Relaxed surfaces of Th3Sb4 (I-43d)

Miller indices refer to the conventional cell with roughly a = 9.4 Å. A slab's termination, or an adsorbate's site, needn't be the most stable one. Unless it was free, the lattice is the bulk crystal's, which may come from another functional.

A (100) slab (24 Sb and 18 Th atoms), relaxed in r2SCAN+rVV10 with the first 17 atoms held:
42
Lattice="9.4226 0 0 0 9.4226 0 0 0 29.7538" pbc="T T F"
Sb 1.608 6.319 12.521
Sb 7.815 7.815 12.521
Th 4.711 7.067 12.951
Sb 3.963 0.748 13.381
Sb 5.459 3.963 13.381
Th 7.067 1.178 14.129
Th 2.356 3.533 14.129
Sb 0.748 0.748 14.877
Sb 8.674 3.963 14.877
Th 0 7.067 15.307
Sb 3.104 6.319 15.736
Sb 6.319 7.815 15.736
Th 3.533 0 16.484
Th 5.889 4.711 16.484
Sb 6.319 1.608 17.233
Sb 3.104 3.104 17.233
Th 0 2.356 17.662
Sb 3.223 3.295 7.872
Th 0.377 2.448 8.473
Sb 8.705 5.371 8.624
Sb 0.674 8.708 8.608
Th 2.372 5.996 9.423
Th 7.093 8.003 9.535
Sb 4.013 8.723 10.085
Sb 5.449 5.431 10.158
Th 4.595 2.415 10.602
Sb 7.694 1.569 10.829
Sb 1.587 3.152 11.173
Th 8.193 4.656 11.704
Th 1.187 9.411 11.69
Sb 8.72 5.44 18.006
Sb 0.703 8.699 18.008
Th 2.339 6.019 18.992
Th 7.085 8.117 18.996
Th 4.709 2.356 19.778
Sb 5.445 5.41 19.784
Sb 3.975 8.724 19.788
Sb 7.633 1.378 20.665
Sb 1.786 3.335 20.665
Th 1.148 0.293 20.842
Th 8.272 4.42 20.835
Sb 9.416 7.069 21.541

A (321) slab (40 Sb and 30 Th atoms), relaxed in r2SCAN+rVV10 with the first 31 atoms held:
70
Lattice="8.1602 0 0 -2.7201 20.355 0 0 0 29.8109" pbc="T T F"
Th 0.68 15.085 12.302
Sb 5.008 6.346 12.447
Sb 3.648 16.524 12.447
Sb 0.928 8.424 12.847
Th 4.76 3.09 12.932
Sb 3.648 10.674 13.187
Th 2.04 19.083 13.561
Sb 2.288 4.789 14.106
Th 0.68 1.999 14.191
Sb -0.432 17.216 14.446
Th -0.68 6.179 14.506
Th 0.68 11.268 14.506
Sb -1.424 13.812 14.506
Sb 2.656 13.812 14.506
Th 3.4 7.815 14.82
Sb 6.368 9.254 14.965
Sb 5.008 19.432 14.965
Sb 3.648 1.154 15.365
Th 4.76 16.175 15.45
Sb 6.368 3.404 15.705
Th 4.76 11.813 16.079
Sb 2.288 17.875 16.624
Th 0.68 15.085 16.709
Th 3.4 3.998 17.024
Sb 1.296 6.543 17.024
Sb 5.376 6.543 17.024
Sb 2.288 9.947 16.964
Th -0.68 19.265 17.024
Th 6.12 0.545 17.339
Sb 0.928 1.984 17.483
Sb -0.432 12.162 17.483
Sb 6.507 2.873 8.013
Sb 4.913 19.329 8.992
Sb -0.04 7.899 9.429
Th 3.62 16.47 9.423
Th 6.004 5.578 9.532
Sb 4.024 8.199 9.482
Th 4.899 0.56 9.605
Sb 3.442 3.486 9.842
Th 0.552 1.937 9.868
Sb 2.518 13.505 9.854
Sb -1.724 15.625 10.306
Th 1.941 10.31 10.455
Sb 1.045 17.984 10.545
Th 2.119 6.098 11.049
Sb -0.541 12.008 11.537
Th 6.192 9.206 11.679
Sb -0.434 4.191 11.87
Th -1.977 18.506 11.854
Sb 2.679 0.727 12
Th 4.766 13.511 12.037
Sb 6.75 0.712 12.088
Sb 3.668 14.199 17.865
Th -0.716 9.045 17.973
Sb -1.813 16.446 18.094
Th 7.471 4.509 18.455
Th 3.088 7.798 19.188
Sb 4.951 10.551 19.421
Sb 5.144 2.75 19.481
Th 2.071 11.911 19.457
Th 3.424 16.98 19.51
Sb 1.331 19.457 19.733
Sb 5.379 19.678 19.735
Th 6.134 13.635 19.773
Sb 2.053 4.788 20.127
Th 2.308 1.679 20.174
Sb 0.914 14.897 20.21
Sb 0.858 9.335 20.677
Th -0.883 17.441 20.805
Sb 5.019 15.614 21.859

A (310) slab (32 Sb and 24 Th atoms), relaxed in r2SCAN+rVV10 with the first 25 atoms held:
56
Lattice="9.4226 0 0 -4.7113 14.8984 0 0 0 27.2669" pbc="T T F"
Th -2.356 7.822 11.907
Th 0 11.546 11.907
Sb 0.748 2.033 12.008
Sb 3.963 6.976 12.078
Sb 1.608 14.425 12.078
Th 1.178 5.214 12.28
Sb 3.963 3.453 12.481
Sb -3.104 10.902 12.481
Sb 0.748 8.395 12.551
Th 7.067 2.607 12.652
Th 4.711 13.781 12.652
Sb -1.608 13.952 13.498
Th 3.533 9.684 13.769
Sb -1.608 5.416 14.041
Th 2.356 1.862 14.887
Th 4.711 5.587 14.887
Sb 0.748 10.972 14.987
Sb 8.674 1.017 15.058
Sb 6.319 8.466 15.058
Th 1.178 14.153 15.259
Sb 5.459 2.436 15.531
Sb 1.608 4.943 15.461
Sb 3.963 12.392 15.461
Th 0 7.822 15.632
Th -2.356 11.546 15.632
Sb 2.955 2.641 8.096
Th -1.198 6.841 8.307
Sb 5.353 7.985 8.756
Sb 1.546 5.52 8.913
Sb -0.67 12.885 8.975
Th 0.028 2.658 9.136
Th 2.255 13.838 9.207
Sb 6.289 1.976 9.315
Th -3.325 11.158 9.435
Sb -4.082 14.308 9.399
Sb -0.592 9.514 9.467
Th 4.619 4.786 9.682
Th 2.362 8.394 9.846
Th 3.478 0.728 10.601
Sb 7.709 4.963 10.583
Sb 3.129 11.29 10.882
Sb 3.127 8.086 16.662
Th 8.174 3.693 16.913
Sb -1.559 14.301 16.988
Th 2.288 10.969 17.693
Th 4.839 14.462 17.79
Sb -0.688 9.989 18.04
Sb 5.354 5.028 18.134
Th 6.129 8.297 18.129
Sb 1.543 2.509 18.201
Th 2.246 5.537 18.333
Th 4.645 1.79 18.389
Sb -0.68 6.457 18.505
Sb 5.329 11.336 18.585
Sb 1.609 14.003 18.571
Sb 7.65 1.498 19.441

A (310) slab (32 Sb and 24 Th atoms), relaxed in r2SCAN+rVV10 with the first 22 atoms held:
56
Lattice="9.4226 0 0 -4.7113 14.8984 0 0 0 26.6931" pbc="T T F"
Th 1.178 5.214 11.162
Sb 3.963 3.453 11.363
Sb 0.748 8.395 11.434
Sb -3.104 10.902 11.363
Th 7.067 2.607 11.535
Th 4.711 13.781 11.535
Sb -1.608 13.952 12.38
Th 3.533 9.684 12.652
Sb -1.608 5.416 12.924
Th 2.356 1.862 13.769
Th 4.711 5.587 13.769
Sb 8.674 1.017 13.94
Sb 6.319 8.466 13.94
Sb 0.748 10.972 13.87
Th 1.178 14.153 14.142
Sb 1.608 4.943 14.343
Sb 3.963 12.392 14.343
Sb 5.459 2.436 14.414
Th 0 7.822 14.514
Th -2.356 11.546 14.514
Sb 3.104 7.993 15.36
Th -1.178 3.725 15.632
Sb 5.316 8.05 7.82
Sb 1.831 5.079 7.887
Sb -0.67 12.947 7.917
Sb 6.087 2.022 8.128
Th -0.21 2.703 8.097
Th 2.227 13.894 8.171
Sb -4.045 14.431 8.227
Sb -0.689 9.396 8.309
Th -3.284 11.1 8.293
Th 4.871 5.014 8.687
Th 2.248 8.303 8.712
Sb -1.525 5.121 9.403
Th 3.454 0.705 9.663
Sb 3.129 11.257 9.669
Th -2.351 7.84 10.746
Th 0.06 11.507 10.731
Sb 0.742 2.006 10.912
Sb 3.969 6.983 11.021
Sb 1.577 14.454 11.062
Sb -1.65 14.422 15.833
Th 2.467 10.787 16.721
Th 4.687 14.603 16.726
Sb 5.366 5.019 16.942
Sb -0.625 9.822 16.923
Sb 1.609 2.556 17.058
Th 5.921 8.214 17.113
Th 4.742 1.883 17.303
Th 2.296 5.761 17.339
Sb -0.761 6.44 17.332
Sb 1.633 13.84 17.499
Sb 5.47 11.536 17.578
Th -1.097 12.5 18.102
Sb 7.702 1.837 18.248
Sb 3.215 8.44 18.758

A (211) slab (24 Sb and 18 Th atoms), relaxed in r2SCAN+rVV10 with the first 18 atoms held:
42
Lattice="8.1602 0 0 0 13.3255 0 0 0 27.0693" pbc="T T F"
Sb 3.648 0 11.566
Sb 7.728 6.663 11.566
Sb 5.008 8.936 11.657
Sb 0.928 11.052 11.657
Sb 2.656 3.331 12.268
Sb 6.736 3.331 12.268
Th 0.68 0.833 12.748
Th 4.76 5.83 12.748
Sb 2.288 7.721 13.58
Sb 6.368 12.268 13.58
Th 7.48 9.161 13.71
Th 3.4 10.827 13.71
Th 4.76 1.666 14.191
Th 0.68 4.997 14.191
Sb 2.288 0 15.413
Sb 6.368 6.663 15.413
Sb 7.728 2.273 15.503
Sb 3.648 4.389 15.503
Sb 2.517 1.967 7.904
Sb 6.597 4.696 7.904
Sb 8.112 9.865 8.431
Sb 4.032 10.123 8.431
Th 6.052 7.563 8.965
Th 1.971 12.426 8.965
Sb 7.586 0.954 9.721
Th 4.81 2.749 9.743
Th 0.73 3.914 9.743
Sb 3.506 5.708 9.721
Th 2.103 8.407 10.353
Th 6.183 11.581 10.353
Sb 1.194 9.905 16.452
Sb 5.274 10.083 16.452
Th 3.352 7.37 16.601
Th 7.432 12.618 16.601
Th 2.043 2.478 17.474
Th 6.123 4.185 17.474
Sb 4.969 1.15 17.75
Sb 0.889 5.513 17.75
Th 7.209 8.06 17.94
Th 3.129 11.929 17.94
Sb 0.842 0.193 19.209
Sb 4.922 6.47 19.209

A (510) slab (48 Sb and 36 Th atoms), relaxed in r2SCAN+rVV10 with the first 31 atoms held:
84
Lattice="9.4226 0 0 -4.7113 24.0229 0 0 0 26.7075" pbc="T T F"
Sb 3.104 10.12 11.506
Sb -3.963 22.131 11.506
Th -3.533 18.941 11.631
Sb 7.815 3.74 11.756
Sb 5.459 15.751 11.756
Sb -0.748 17.218 12.049
Sb 1.608 13.273 12.136
Th 0 10.395 12.324
Th 2.356 16.4 12.324
Th -1.178 23.561 12.555
Th 7.067 6.699 12.786
Th 4.711 12.704 12.786
Sb 6.319 9.826 12.973
Sb 3.963 5.881 13.06
Sb 0.748 7.348 13.354
Sb 3.104 19.359 13.354
Th 1.178 4.158 13.479
Sb 0.748 0.968 13.603
Sb -1.608 12.979 13.603
Sb 3.963 2.435 13.897
Sb 1.608 22.512 13.984
Th 7.067 1.617 14.172
Th 0 19.634 14.172
Th 3.533 8.778 14.403
Th -2.356 15.938 14.634
Th 4.711 21.944 14.634
Sb -3.104 19.066 14.821
Sb 3.963 15.12 14.908
Sb 7.815 4.576 15.202
Sb 0.748 16.588 15.202
Th 1.178 13.397 15.327
Sb 0.524 21.061 7.912
Sb 6.935 2.853 8.066
Th 5.905 0.037 8.202
Sb 3.223 9.293 8.186
Sb 4.034 22.845 8.277
Sb -2.908 18.378 8.435
Th -2.475 21.701 8.835
Th 4.472 16.01 8.873
Sb 1.412 15.276 9.033
Th 8.268 5.29 9.171
Th 0.14 18.267 9.201
Sb -0.761 11.439 9.304
Th 2.292 12.086 9.26
Sb 3.059 0.726 9.451
Sb 5.384 12.979 9.486
Sb 5.459 6.448 9.798
Th 5.936 9.691 9.785
Sb 3.169 18.585 9.906
Sb 1.654 4.118 10.131
Sb -0.621 8.133 10.181
Th -0.014 1.244 10.31
Th 2.461 7.208 10.517
Th 4.747 3.396 10.714
Th -1.237 14.241 10.699
Th 2.382 21.454 10.878
Sb 6.34 0.539 11.208
Sb -0.725 20.64 11.273
Sb 0.78 10.223 15.312
Sb -1.547 22.197 15.35
Sb 6.284 7.681 15.876
Sb 4.096 11.615 15.924
Th 4.633 4.963 16.005
Th 7.174 10.711 15.973
Th 3.475 18.129 16.25
Th 2.493 1.074 16.441
Th 0 7.152 16.449
Sb 8.812 0.186 16.807
Sb 1.619 4.192 16.882
Sb -1.572 13.656 17.079
Sb 5.448 1.978 17.244
Th 1.218 22.634 17.18
Sb 3.062 7.569 17.391
Sb 0.667 19.323 17.538
Th 4.853 14.214 17.642
Sb 3.963 20.914 17.649
Th 8.293 2.955 17.694
Th -2.387 20.295 17.67
Sb -3.27 17.08 17.93
Th 2.008 10.405 18.068
Th -0.21 16.25 18.076
Sb -0.828 9.455 18.534
Sb 1.888 13.846 18.565
Sb -1.46 23.059 18.788

A (431) slab (48 Sb and 36 Th atoms), relaxed in r2SCAN+rVV10 with the first 36 atoms held:
84
Lattice="8.1602 0 0 2.7201 27.7392 0 0 0 27.2506" pbc="T T F"
Sb 6.368 14.522 11.506
Th 6.12 21.205 11.568
Th 3.4 24.672 11.568
Sb 9.088 22.625 11.843
Sb 5.376 27.206 11.799
Sb 9.456 27.206 11.799
Sb 7.728 2.862 12.049
Sb 9.088 16.731 12.049
Th 6.12 8.002 12.261
Sb 7.728 10.788 12.43
Sb 5.008 5.021 12.767
Th 4.76 1.734 12.954
Th 4.76 12.136 12.954
Th 7.48 25.072 13.185
Sb 0.928 7.054 13.354
Th 8.84 13.736 13.416
Th 6.12 17.204 13.416
Sb 4.016 19.738 13.647
Sb 8.096 19.738 13.647
Sb 3.648 15.156 13.691
Sb 3.648 9.263 13.897
Sb 5.008 23.133 13.897
Th 0.68 0.533 14.109
Sb 2.288 3.32 14.278
Sb 10.448 25.292 14.615
Th 7.48 4.668 14.802
Th 10.2 22.005 14.802
Th 2.04 17.604 15.033
Sb 6.368 27.325 15.202
Th 3.4 6.268 15.264
Th 8.84 9.735 15.264
Sb 6.368 7.688 15.539
Sb 2.656 12.269 15.495
Sb 6.736 12.269 15.495
Sb 6.368 1.795 15.745
Sb 7.728 15.665 15.745
Sb 6.466 1.892 8.003
Sb 1.026 10.103 8.082
Sb 5.445 14.403 8.09
Th 3.284 12.172 8.176
Sb 9.468 14.657 8.194
Sb 10.37 25.72 8.688
Th 9.049 22.878 8.835
Sb 7.944 19.892 8.998
Th 7.387 16.657 9.324
Th 7.579 27.225 9.372
Th 7.552 12.305 9.541
Sb 3.698 21.963 9.676
Th 0.557 0.865 9.766
Th 6.026 4.455 9.816
Sb 3.449 2.365 9.9
Sb 4.044 6.882 9.891
Sb 8.104 6.776 9.966
Sb 5.028 10.344 10.107
Sb 6.454 24.233 10.114
Th 3.472 15.433 10.459
Sb 4.899 18.245 10.553
Th 2.063 9.113 10.893
Sb 2.27 12.498 11.075
Th 2.042 19.669 11.156
Th 2.097 4.843 11.381
Th 6.106 20.912 15.858
Sb 7.736 23.645 16.376
Sb 5.089 17.904 16.459
Th 4.807 24.896 16.533
Th 4.734 14.66 16.637
Th 4.748 10.104 16.736
Th 8.87 26.625 17.046
Th 3.425 2.193 17.104
Sb 8.814 19.843 17.155
Sb 1.333 4.617 17.527
Sb 0.929 0.04 17.615
Sb 5.383 4.841 17.577
Sb 2.432 8.272 17.62
Th 8.562 13.237 17.738
Sb 3.81 22.085 17.739
Th 7.75 7.138 18.184
Sb 2.291 16.018 18.267
Sb 7.51 10.238 18.43
Th 7.576 17.155 18.358
Th 7.297 2.549 18.504
Th 3.2 19.128 18.477
Sb 5.023 0.625 19.338
Sb 6.27 14.593 19.381

A (211) slab (24 Sb and 18 Th atoms), relaxed in r2SCAN+rVV10 with the first 18 atoms held:
42
Lattice="8.1602 0 0 0 13.3255 0 0 0 27.1602" pbc="T T F"
Sb 3.648 0 11.566
Sb 7.728 6.663 11.566
Sb 5.008 8.936 11.657
Sb 0.928 11.052 11.657
Sb 2.656 3.331 12.268
Sb 6.736 3.331 12.268
Th 0.68 0.833 12.748
Th 4.76 5.83 12.748
Sb 2.288 7.721 13.58
Sb 6.368 12.268 13.58
Th 7.48 9.161 13.71
Th 3.4 10.827 13.71
Th 4.76 1.666 14.191
Th 0.68 4.997 14.191
Sb 2.288 0 15.413
Sb 6.368 6.663 15.413
Sb 7.728 2.273 15.503
Sb 3.648 4.389 15.503
Sb 2.473 2.047 7.933
Sb 8.155 9.885 8.381
Sb 4.006 10.17 8.391
Th 5.979 7.842 9.026
Th 1.927 12.447 8.987
Sb 3.661 5.669 9.527
Sb 7.516 1.035 9.583
Th 4.699 2.522 9.949
Th 0.834 3.888 9.917
Th 2.093 8.378 10.384
Th 6.195 11.609 10.38
Sb 5.294 9.966 16.073
Sb 1.291 9.913 16.381
Th 3.342 7.348 16.607
Th 7.47 12.533 16.77
Th 2.046 2.472 17.475
Th 6.155 4.247 17.487
Sb 5.007 1.263 17.61
Sb 0.87 5.552 17.685
Th 7.13 8.303 17.998
Th 3.444 11.883 17.978
Sb 1.084 0.147 19.231
Sb 4.889 6.482 19.169
Sb 6.2 11.015 19.248

A (431) slab (48 Sb and 36 Th atoms), relaxed in r2SCAN+rVV10 with the first 37 atoms held:
84
Lattice="8.1602 0 0 2.7201 27.7392 0 0 0 29.0985" pbc="T T F"
Sb 7.728 2.862 12.049
Sb 9.088 16.731 12.049
Th 6.12 8.002 12.261
Sb 7.728 10.788 12.43
Sb 5.008 5.021 12.767
Th 4.76 1.734 12.954
Th 4.76 12.136 12.954
Th 7.48 25.072 13.185
Sb 0.928 7.054 13.354
Th 8.84 13.736 13.416
Th 6.12 17.204 13.416
Sb 4.016 19.738 13.647
Sb 8.096 19.738 13.647
Sb 3.648 15.156 13.691
Sb 3.648 9.263 13.897
Sb 5.008 23.133 13.897
Th 0.68 0.533 14.109
Sb 2.288 3.32 14.278
Sb 10.448 25.292 14.615
Th 7.48 4.668 14.802
Th 10.2 22.005 14.802
Th 2.04 17.604 15.033
Sb 6.368 27.325 15.202
Th 3.4 6.268 15.264
Th 8.84 9.735 15.264
Sb 6.368 7.688 15.539
Sb 2.656 12.269 15.495
Sb 6.736 12.269 15.495
Sb 6.368 1.795 15.745
Sb 7.728 15.665 15.745
Th 6.12 20.804 15.957
Sb 7.728 23.591 16.126
Sb 5.008 17.824 16.463
Th 4.76 14.536 16.65
Th 4.76 24.939 16.65
Th 4.76 10.135 16.881
Sb 9.088 19.856 17.05
Sb 6.531 1.996 8.035
Sb 10.374 25.818 8.689
Th 9.019 22.982 8.9
Sb 7.893 20.112 9.043
Th 7.617 27.305 9.418
Sb 3.664 21.976 9.599
Th 0.569 0.889 9.811
Th 6.023 4.509 9.821
Sb 3.448 2.439 9.909
Sb 8.092 6.863 9.936
Sb 4.022 7.125 9.971
Sb 6.424 24.333 10.076
Sb 4.894 18.213 10.541
Th 3.566 15.413 10.693
Sb 2.495 12.371 10.833
Th 1.949 9.13 11.134
Th 2.001 19.651 11.156
Th 2.111 4.902 11.353
Th 6.104 21.177 11.391
Sb 6.393 14.466 11.513
Th 3.468 24.674 11.475
Sb 5.406 27.243 11.82
Sb 9.471 27.193 11.913
Sb 9.114 22.668 11.964
Th 3.454 2.314 17.031
Th 8.84 26.478 17.294
Sb 0.906 0.315 17.417
Sb 1.327 4.679 17.525
Sb 3.637 22.033 17.478
Sb 5.335 4.949 17.577
Sb 2.433 8.279 17.615
Th 8.549 13.336 17.768
Th 7.744 7.196 18.2
Sb 2.246 16.01 18.256
Th 7.511 17.356 18.396
Th 7.225 2.737 18.47
Sb 7.51 10.27 18.482
Th 3.398 19.008 18.857
Th 8.875 22.322 18.941
Sb 6.292 14.685 19.39
Sb 6.826 24.71 19.404
Sb 6.354 20.22 19.473
Sb 2.612 24.997 19.472
Sb 4.893 0.909 19.552
Th 5.01 26.989 19.908
Th 4.556 22.625 20.289
Sb 2.296 20.762 21.173

A (411) slab (40 Sb and 30 Th atoms), relaxed in r2SCAN+rVV10 with the first 28 atoms held:
70
Lattice="13.3255 0 0 -6.6628 14.1338 0 0 0 27.3774" pbc="T T F"
Th -2.499 8.637 11.569
Sb 6.663 14.097 11.794
Th 0.833 3.141 12.124
Sb 3.331 1.109 12.199
Sb -1.058 5.746 12.252
Sb 2.273 12.813 12.252
Th 1.666 7.46 12.402
Th 9.161 4.711 12.68
Sb 0 10.171 12.905
Th -0.833 13.349 13.235
Sb -3.331 11.317 13.31
Sb 7.721 1.82 13.362
Sb 4.389 8.887 13.362
Th 4.997 3.533 13.512
Th 10.827 0.785 13.79
Sb 6.663 6.245 14.015
Th 7.496 9.423 14.345
Sb -3.331 7.391 14.42
Sb 2.273 4.961 14.473
Sb 5.605 12.028 14.473
Th -4.997 13.741 14.623
Th 2.499 10.993 14.9
Sb 0 2.319 15.126
Sb 9.994 3.464 15.531
Th -0.833 5.496 15.456
Sb 4.389 1.035 15.583
Sb 1.058 8.101 15.583
Th -1.666 9.815 15.733
Sb 2.059 0.114 7.964
Sb 0.93 3.54 8.705
Th 2.252 6.349 8.709
Sb 3.475 12.958 8.829
Sb -1.849 10.84 8.936
Th 12.557 0.804 8.976
Th 3.848 2.256 9.438
Th -1.701 5.159 9.367
Sb -0.191 7.931 9.441
Sb 3.604 8.881 9.776
Sb -1.024 13.526 9.889
Sb 8.94 6.478 9.956
Th 1.092 10.91 9.953
Th 8.268 1.02 10.346
Sb 6.602 3.776 10.501
Th -4.082 12.531 10.492
Sb 10.949 2.592 11.049
Th 5.99 7.021 11.038
Sb 7.685 9.745 11.002
Sb 3.414 5.004 11.126
Th 4.985 11.342 11.328
Sb 0.009 12.515 16.106
Th 4.134 7.098 16.177
Th 7.389 1.574 16.558
Th 8.332 6.064 16.68
Sb -4.386 11.151 16.673
Sb 5.652 4.261 16.819
Sb 3.452 13.806 16.848
Th 2.581 3.15 17.066
Sb 6.673 8.601 17.383
Th 5.963 11.683 17.492
Th 11.927 2.112 17.732
Sb -2.343 7.28 17.799
Sb 3.265 9.845 17.926
Sb 1.128 0.279 18.083
Th -2.469 13.186 18.09
Sb 0.11 4.736 18.557
Th 0.606 7.887 18.582
Th 1.473 12.284 18.798
Sb 2.858 5.612 18.964
Sb -1.062 10.52 19.024
Sb 6.501 0.692 19.427

A (510) slab (48 Sb and 36 Th atoms), relaxed in r2SCAN+rVV10 with the first 37 atoms held:
84
Lattice="9.4226 0 0 -4.7113 24.0229 0 0 0 27.5253" pbc="T T F"
Th -2.356 17.786 11.506
Th 4.711 23.792 11.506
Sb -3.104 20.914 11.693
Sb 3.963 16.968 11.781
Sb 7.815 6.424 12.074
Sb 0.748 18.435 12.074
Th 1.178 15.245 12.199
Sb 3.104 0.044 12.324
Sb 0.748 12.055 12.324
Sb 3.963 13.522 12.617
Sb 6.319 9.577 12.704
Th 4.711 6.699 12.892
Th -2.356 12.704 12.892
Th 3.533 19.865 13.123
Th 2.356 3.003 13.354
Th 0 9.009 13.354
Sb 1.608 6.131 13.541
Sb 8.674 2.185 13.628
Sb 5.459 3.652 13.922
Sb -1.608 15.664 13.922
Th 5.889 0.462 14.047
Sb 3.104 9.283 14.172
Sb 0.748 21.295 14.172
Sb 3.963 22.762 14.465
Sb -3.104 18.816 14.552
Th 4.711 15.938 14.74
Th -2.356 21.944 14.74
Th 8.245 5.082 14.971
Th 2.356 12.242 15.202
Th 0 18.248 15.202
Sb 1.608 15.37 15.389
Sb -0.748 11.425 15.476
Sb 3.104 0.88 15.77
Sb 5.459 12.892 15.77
Th 5.889 9.702 15.895
Sb 5.459 6.511 16.019
Sb 3.104 18.523 16.019
Sb -0.647 22.593 8.026
Th 2.359 23.241 8.197
Sb 2.944 12.494 8.323
Sb -4.047 23.862 8.302
Sb 5.344 17.614 8.543
Th -3.241 20.69 8.628
Sb 1.612 14.969 8.883
Sb -0.648 19.027 8.9
Th -0.066 12.342 9.409
Th 2.306 18.067 9.376
Th 3.235 1.31 9.545
Sb 6.26 11.639 9.688
Th 4.842 14.62 9.726
Sb 4.038 7.718 9.842
Th 6.972 8.625 9.933
Sb 0.64 9.177 10.036
Sb 3.165 21.034 10.08
Sb 0.611 2.936 10.375
Th 1.416 6.046 10.497
Sb -1.559 14.88 10.501
Sb 4.047 4.225 10.647
Sb 6.275 0.47 10.805
Th 0.064 21.455 10.989
Th 3.466 10.632 11.119
Th 7.049 3.463 11.28
Th 2.393 7.161 16.367
Sb -0.663 7.967 16.385
Th -0.041 1.197 16.548
Sb 1.641 4.06 16.522
Th 4.8 3.368 16.846
Th 2.4 21.572 16.843
Th -1.244 14.368 16.946
Sb 6.318 0.533 17.427
Sb -0.567 20.525 17.379
Th -3.328 18.914 17.594
Sb 3.114 9.978 17.667
Sb 7.742 3.549 17.788
Sb -4.032 22.145 17.877
Sb 5.343 15.786 18.033
Th 2.266 16.366 18.149
Th -1.133 23.306 18.24
Th 0.053 10.543 18.26
Sb -0.687 17.254 18.288
Sb 1.572 13.351 18.36
Th 4.641 12.59 18.676
Sb 6.487 10.092 19.208
Sb -1.807 12.636 19.745
